Relaxed crystal structures

CsBeAlF6 (P21/m), relaxed in r2SCAN:
{"group": "P2_1/m", "cell": {"a": 5.174, "b": 6.052, "c": 8.528, "beta": 95.05}, "sites": [["Cs", "2e", 0.788, 0.75, 0.358], ["Al", "2e", 0.283, 0.25, 0.193], ["Be", "2e", 0.7606, 0.25, 0.9425], ["F", "4f", 0.2834, 0.5509, 0.1732], ["F", "2e", 0.5503, 0.25, 0.0586], ["F", "2e", 0.0489, 0.25, 1.0095], ["F", "2e", 0.5058, 0.25, 0.3568], ["F", "2e", 0.0194, 0.25, 0.3046]]}

CsBaAlF6 (F-43m), relaxed in r2SCAN:
{"group": "F-43m", "cell": {"a": 8.381}, "sites": [["Al", "4a", 0, 0, 0], ["Cs", "4c", 0.25, 0.25, 0.25], ["Ba", "4d", 0.75, 0.75, 0.75], ["F", "24f", 0.2158, 0, 0]]}

CsBaAlF6 (R-3m), relaxed in r2SCAN:
{"group": "R-3m", "cell": {"a": 5.83, "c": 29.792}, "sites": [["Cs", "6c", 0, 0, 0.135], ["Ba", "6c", 0, 0, 0.2925], ["Al", "6c", 0, 0, 0.4111], ["F", "18h", 0.1434, 0.8566, 0.6265], ["F", "18h", 0.1509, 0.8491, 0.443]]}
